Relaxed point defects in BiSb7Te12 (C2/m)

Each is one defect in a periodic cell, named by the atoms that it adds and removes. Nearby atoms may have rearranged, and its site needn't be the most stable one. Unless it was free, the lattice is the bulk crystal's, which may come from another functional.

One interstitial Sb atom (Bi4Sb29Te48, charge +1), relaxed in HSE06:
81
Lattice="-2.4927 8.5956 -10.3441 -2.4927 -8.5956 -10.3441 -14.8992 0 0.0075" pbc="T T T"
Sb -14.95 0.014 -18.788
Bi -7.534 -0.046 -18.739
Te -13.715 -2.123 -17.092
Te -17.435 0.014 -17.145
Te -10.097 -0.025 -17.056
Te -13.656 2.124 -17.107
Te -6.234 2.218 -17.103
Te -6.207 -2.224 -17.042
Te -4.926 0.011 -14.11
Te -8.804 2.218 -14.055
Te -12.463 -4.271 -13.977
Te -4.994 -4.264 -14.049
Te -8.829 -2.234 -14.024
Te -16.137 -2.123 -13.972
Te -12.475 -0.031 -13.959
Te -16.095 2.103 -13.959
Te -12.479 4.245 -13.994
Te -4.977 4.302 -14.006
Sb -3.78 2.148 -12.468
Sb -11.2 -6.46 -12.368
Sb -3.748 -6.411 -12.433
Sb -3.786 -2.167 -12.445
Bi -7.497 0.005 -12.363
Sb -11.22 6.437 -12.403
Sb -3.834 6.42 -12.35
Sb -14.952 -4.258 -12.308
Sb -7.561 -4.312 -12.344
Sb -11.243 -2.172 -12.34
Sb -14.912 0.001 -12.251
Sb -11.252 2.157 -12.337
Sb -14.945 4.249 -12.295
Sb -7.638 4.277 -12.343
Te -2.659 -4.465 -10.562
Te -6.277 -6.547 -10.476
Te -2.527 -8.563 -10.38
Te -13.641 -6.411 -10.357
Te -9.936 -4.319 -10.395
Te -6.25 -2.156 -10.413
Te -9.935 0.005 -10.372
Te -6.223 2.19 -10.422
Te -9.982 4.306 -10.421
Te -13.676 6.444 -10.354
Te -6.277 6.402 -10.369
Te -2.522 0.078 -10.308
Te -13.673 2.162 -10.341
Te -2.495 4.254 -10.33
Te -13.752 -2.127 -10.211
Sb -16.493 -2.188 -8.795
Sb -16.2 -6.502 -8.479
Sb -8.752 -6.493 -8.454
Sb -5.132 -4.424 -8.476
Sb -8.72 -2.177 -8.469
Sb -5.142 0.06 -8.5
Sb -16.15 6.442 -8.46
Bi -12.39 0.005 -8.382
Sb -8.709 2.186 -8.447
Sb -16.194 2.27 -8.391
Sb -8.739 6.446 -8.404
Sb -12.385 -4.288 -8.311
Sb -12.421 4.317 -8.334
Sb -4.986 4.32 -8.339
Te -4.028 -2.24 -6.93
Te -7.52 -4.354 -6.796
Te -7.53 0.019 -6.788
Te -3.79 2.124 -6.757
Te -11.113 -2.228 -6.666
Te -11.083 2.275 -6.715
Te -7.489 4.299 -6.749
Te -14.908 4.403 -6.73
Te -14.704 -4.591 -6.609
Te -14.586 0.571 -6.386
Sb -15.9 -1.911 -6.001
Te -6.295 -2.195 -3.679
Te -2.609 -0.232 -3.729
Te -9.865 0.025 -3.72
Te -6.203 2.119 -3.663
Te -13.696 -2.214 -3.602
Te -13.6 2.335 -3.648
Sb -5.046 -0.042 -1.964
Bi -12.384 0.045 -1.944
Te -7.494 -0.032 -0.071

One interstitial Te atom (Bi4Sb28Te49), relaxed in r2SCAN+rVV10:
81
Lattice="-2.4927 8.5956 -10.3441 -2.4927 -8.5956 -10.3441 -14.8992 0 0.0075" pbc="T T T"
Te -12.449 -0.002 -20.66
Te -19.828 -0.006 -20.598
Bi -7.564 -0.004 -18.802
Sb -14.924 -0.002 -18.663
Te -6.357 -2.308 -17.162
Te -6.368 2.298 -17.168
Te -13.684 -2.179 -16.972
Te -10.056 -0.008 -16.978
Te -13.683 2.163 -16.974
Te -17.336 -0.009 -16.88
Te -5.015 -1.388 -14.381
Te -5.003 1.375 -14.379
Te -8.863 -2.243 -14.096
Te -8.866 2.259 -14.106
Te -4.952 -4.537 -13.953
Te -12.418 -4.328 -14.004
Te -12.446 0.002 -14.019
Te -12.428 4.334 -14.008
Te -4.955 4.533 -13.956
Te -16.066 -2.203 -13.916
Te -16.079 2.196 -13.913
Bi -7.391 0.012 -12.56
Sb -7.509 -4.295 -12.38
Sb -7.508 4.297 -12.385
Sb -11.175 -6.461 -12.292
Sb -14.852 -4.355 -12.309
Sb -11.217 -2.157 -12.321
Sb -14.854 -0.004 -12.255
Sb -11.221 2.157 -12.326
Sb -14.86 4.342 -12.312
Sb -11.177 6.455 -12.292
Sb -3.694 -6.528 -12.225
Sb -3.704 6.525 -12.228
Sb -3.559 -2.338 -12.133
Sb -3.574 2.335 -12.122
Te -9.874 0.005 -10.467
Te -6.284 -6.406 -10.391
Te -6.246 -2.092 -10.436
Te -2.509 -0.003 -10.384
Te -6.249 2.099 -10.43
Te -6.284 6.404 -10.392
Te -13.627 -6.465 -10.26
Te -9.968 -4.297 -10.333
Te -13.678 -2.175 -10.31
Te -13.679 2.167 -10.311
Te -9.967 4.293 -10.333
Te -13.629 6.455 -10.264
Te -17.282 -4.419 -10.215
Te -17.294 4.41 -10.212
Sb -5.017 -4.227 -8.495
Sb -5.014 4.226 -8.49
Sb -8.676 -2.146 -8.413
Bi -12.406 -0.004 -8.364
Sb -4.996 0 -8.416
Sb -8.679 2.151 -8.4
Sb -16.105 -6.475 -8.267
Sb -8.733 -6.437 -8.338
Sb -12.376 -4.285 -8.313
Sb -16.132 -2.179 -8.275
Sb -16.137 2.176 -8.28
Sb -12.376 4.279 -8.318
Sb -8.736 6.435 -8.332
Sb -16.101 6.465 -8.259
Te -7.469 -4.258 -6.725
Te -3.785 -2.151 -6.703
Te -7.457 -0.007 -6.708
Te -3.785 2.139 -6.699
Te -7.466 4.255 -6.714
Te -14.926 -4.311 -6.607
Te -11.115 -2.196 -6.633
Te -14.952 -0.003 -6.601
Te -11.115 2.183 -6.633
Te -14.93 4.294 -6.607
Te -13.676 -2.189 -3.671
Te -6.232 -2.136 -3.682
Te -9.839 0.002 -3.7
Te -6.234 2.138 -3.681
Te -13.67 2.187 -3.671
Te -2.456 -0.001 -3.628
Bi -12.359 -0.006 -1.962
Sb -4.997 -0.001 -1.979

One interstitial Te atom (Bi4Sb28Te49), relaxed in HSE06:
81
Lattice="-2.4927 8.5956 -10.3441 -2.4927 -8.5956 -10.3441 -14.8992 0 0.0075" pbc="T T T"
Te -12.448 -0.003 -20.663
Te -19.833 -0.005 -20.59
Bi -7.553 -0.005 -18.799
Sb -14.944 -0.003 -18.693
Te -6.325 -2.32 -17.178
Te -6.335 2.309 -17.189
Te -13.679 -2.18 -17.026
Te -10.066 -0.005 -17.017
Te -13.678 2.164 -17.029
Te -17.345 -0.011 -16.943
Te -5.039 -1.382 -14.363
Te -5.02 1.373 -14.363
Te -8.858 2.27 -14.051
Te -12.43 -4.333 -13.956
Te -8.857 -2.259 -14.04
Te -12.433 0.004 -13.967
Te -12.437 4.339 -13.955
Te -4.971 -4.536 -13.909
Te -16.059 -2.203 -13.873
Te -16.07 2.2 -13.874
Te -4.972 4.53 -13.915
Bi -7.412 0.005 -12.496
Sb -7.507 -4.304 -12.36
Sb -7.507 4.304 -12.369
Sb -11.176 -6.465 -12.275
Sb -14.861 -4.349 -12.302
Sb -11.215 -2.164 -12.305
Sb -11.215 2.162 -12.308
Sb -14.871 4.337 -12.304
Sb -11.18 6.457 -12.271
Sb -3.706 -6.52 -12.21
Sb -14.838 -0.001 -12.23
Sb -3.714 6.515 -12.213
Sb -3.562 -2.343 -12.139
Sb -3.576 2.339 -12.13
Te -9.871 0.003 -10.479
Te -6.275 -6.419 -10.379
Te -6.245 -2.1 -10.437
Te -2.528 -0.005 -10.421
Te -6.242 2.107 -10.437
Te -6.277 6.415 -10.378
Te -13.633 -6.469 -10.255
Te -9.972 -4.298 -10.33
Te -13.676 -2.168 -10.31
Te -13.677 2.163 -10.312
Te -9.973 4.294 -10.326
Te -13.634 6.457 -10.257
Te -17.289 -4.419 -10.214
Te -17.302 4.408 -10.209
Sb -5 -4.243 -8.498
Sb -4.998 4.241 -8.494
Sb -8.734 -6.439 -8.353
Sb -8.664 -2.157 -8.427
Bi -12.413 -0.005 -8.384
Sb -4.996 0.001 -8.448
Sb -8.664 2.161 -8.415
Sb -16.105 -6.461 -8.297
Sb -12.361 -4.283 -8.332
Sb -16.131 -2.183 -8.294
Sb -16.137 2.179 -8.3
Sb -12.358 4.278 -8.337
Sb -8.736 6.44 -8.346
Sb -16.101 6.452 -8.29
Te -7.462 -4.26 -6.772
Te -3.785 -2.149 -6.766
Te -7.451 -0.007 -6.767
Te -3.784 2.141 -6.761
Te -7.461 4.258 -6.763
Te -14.928 -4.295 -6.666
Te -11.099 -2.208 -6.688
Te -14.957 -0.006 -6.658
Te -11.094 2.194 -6.689
Te -14.931 4.28 -6.665
Te -13.69 -2.202 -3.619
Te -6.239 -2.132 -3.626
Te -9.835 0.002 -3.646
Te -2.458 0.001 -3.562
Te -6.236 2.135 -3.622
Te -13.685 2.204 -3.618
Bi -12.369 -0.005 -1.936
Sb -5 -0.003 -1.945

One interstitial Te atom (Bi4Sb28Te49, charge -1, atomic moments summing to 0.6 μB), relaxed in HSE06:
81
Lattice="-2.4927 8.5956 -10.3441 -2.4927 -8.5956 -10.3441 -14.8992 0 0.0075" pbc="T T T"
Sb -14.932 0.028 -18.806
Bi -7.487 0.08 -18.764
Te -13.605 2.134 -17.161
Te -13.745 -2.129 -17.087
Te -17.445 0.003 -17.136
Te -10.056 0.02 -17.061
Te -6.256 -2.17 -17.04
Te -6.111 2.313 -16.997
Te -4.995 -4.293 -14.15
Te -12.334 -4.268 -14.06
Te -8.747 -2.182 -14.064
Te -16.097 -2.124 -14.054
Te -4.873 -0.009 -14.081
Te -12.439 -0.002 -13.97
Te -8.782 2.225 -14.044
Te -12.479 4.294 -13.959
Te -5.124 4.389 -14.003
Te -16.055 2.066 -13.933
Sb -3.779 -6.511 -12.625
Sb -14.966 -4.347 -12.452
Sb -3.714 -2.227 -12.472
Sb -11.197 -6.414 -12.411
Sb -7.504 -4.244 -12.422
Bi -7.425 -0.034 -12.365
Sb -7.606 4.318 -12.393
Sb -11.278 -2.169 -12.263
Sb -14.881 -0.036 -12.26
Sb -3.656 2.031 -12.307
Sb -11.231 2.146 -12.332
Sb -14.942 4.269 -12.319
Sb -11.248 6.444 -12.26
Sb -3.853 6.403 -12.304
Te -17.444 -4.638 -10.849
Te -6.161 -6.412 -10.493
Te -2.582 0.081 -10.501
Te -2.518 -8.536 -10.391
Te -13.644 -6.418 -10.395
Te -9.896 -4.294 -10.412
Te -13.668 -2.223 -10.383
Te -6.167 -2.157 -10.408
Te -9.944 0.016 -10.388
Te -6.22 2.201 -10.372
Te -10.017 4.338 -10.362
Te -2.542 4.291 -10.36
Te -13.699 2.137 -10.35
Te -13.763 6.449 -10.305
Te -6.269 6.486 -10.325
Te -16.911 -2.686 -8.694
Sb -8.644 -2.224 -8.475
Bi -12.442 -0.072 -8.452
Sb -5.111 0.119 -8.472
Sb -16.219 6.457 -8.478
Sb -8.643 -6.42 -8.421
Sb -12.339 -4.294 -8.391
Sb -16.21 2.175 -8.41
Sb -8.739 2.195 -8.443
Sb -12.446 4.293 -8.353
Sb -5.002 4.36 -8.359
Sb -8.761 6.48 -8.407
Sb -16.058 -6.408 -8.322
Sb -4.609 -3.981 -8.18
Te -7.473 -4.321 -6.798
Te -7.528 0.056 -6.822
Te -3.808 2.174 -6.759
Te -14.985 4.327 -6.765
Te -7.508 4.313 -6.76
Te -11.102 -2.241 -6.731
Te -11.163 2.199 -6.736
Te -14.857 0.252 -6.575
Te -14.527 -4.696 -6.471
Te -4.423 -1.876 -6.267
Sb -16.321 -2.244 -5.991
Te -13.612 2.214 -3.824
Te -2.658 -0.186 -3.726
Te -9.848 0.023 -3.689
Te -6.183 2.156 -3.652
Te -13.735 -2.236 -3.633
Te -6.402 -2.139 -3.554
Bi -12.418 0.017 -1.985
Sb -5.001 0.102 -1.844
Te -7.493 0.009 -0.026

One interstitial Te atom (Bi4Sb28Te49, charge -2), loosely relaxed in HSE06:
81
Lattice="-2.4927 8.5956 -10.3441 -2.4927 -8.5956 -10.3441 -14.8992 0 0.0075" pbc="T T T"
Sb -14.999 0.043 -18.817
Bi -7.468 0.085 -18.811
Te -17.45 0.021 -17.152
Te -13.567 2.114 -17.151
Te -13.753 -2.111 -17.095
Te -6.274 -2.127 -17.067
Te -10.042 0.007 -17.071
Te -6.139 2.331 -16.958
Te -5.044 -4.267 -14.233
Te -8.758 -2.163 -14.086
Te -16.089 -2.106 -14.069
Te -4.912 0.081 -14.126
Te -8.825 2.219 -14.057
Te -12.355 -4.26 -14.047
Te -5.089 4.32 -13.961
Te -12.448 -0.013 -13.942
Te -16.054 2.005 -13.859
Te -12.494 4.284 -13.937
Sb -3.854 -6.503 -12.718
Sb -15.012 -4.338 -12.499
Sb -7.522 -4.228 -12.462
Sb -3.733 -2.235 -12.494
Sb -7.605 4.308 -12.459
Sb -11.244 -6.404 -12.382
Bi -7.399 -0.035 -12.407
Sb -11.238 2.138 -12.303
Sb -14.952 4.267 -12.315
Sb -11.237 6.446 -12.253
Sb -3.859 6.434 -12.262
Sb -11.277 -2.166 -12.239
Sb -14.881 -0.077 -12.21
Sb -3.665 1.962 -12.225
Te -2.69 -4.559 -11.04
Te -6.159 -6.412 -10.569
Te -6.164 -2.155 -10.453
Te -2.539 -8.503 -10.428
Te -13.663 -6.373 -10.38
Te -9.882 -4.296 -10.404
Te -13.612 -2.242 -10.362
Te -2.557 -0.05 -10.441
Te -9.941 0.014 -10.378
Te -6.234 2.202 -10.374
Te -10.02 4.336 -10.362
Te -13.704 2.122 -10.324
Te -2.547 4.299 -10.342
Te -13.774 6.466 -10.31
Te -6.272 6.493 -10.333
Te -16.657 -3.107 -8.594
Sb -8.609 -2.238 -8.476
Bi -12.434 -0.083 -8.463
Sb -5.095 0.126 -8.505
Sb -16.227 6.536 -8.499
Sb -8.634 -6.442 -8.409
Sb -16.229 2.182 -8.393
Sb -8.747 2.198 -8.415
Sb -12.453 4.294 -8.352
Sb -5.006 4.377 -8.384
Sb -8.792 6.49 -8.412
Sb -12.282 -4.299 -8.343
Sb -4.511 -4.004 -8.227
Sb -16.013 -6.059 -8.121
Te -7.421 -4.342 -6.827
Te -7.51 0.051 -6.827
Te -3.829 2.171 -6.765
Te -15.005 4.344 -6.779
Te -7.512 4.327 -6.763
Te -11.043 -2.239 -6.714
Te -11.168 2.215 -6.724
Te -14.899 0.223 -6.601
Te -14.343 -4.672 -6.261
Te -4.389 -1.929 -6.32
Sb -1.469 -2.242 -5.973
Te -13.601 2.22 -3.872
Te -2.723 -0.258 -3.739
Te -9.851 0.035 -3.681
Te -6.218 2.163 -3.661
Te -13.703 -2.213 -3.606
Te -6.434 -2.156 -3.575
Bi -12.433 0.05 -1.976
Sb -5.021 0.125 -1.875
Te -7.5 0.01 -0.031
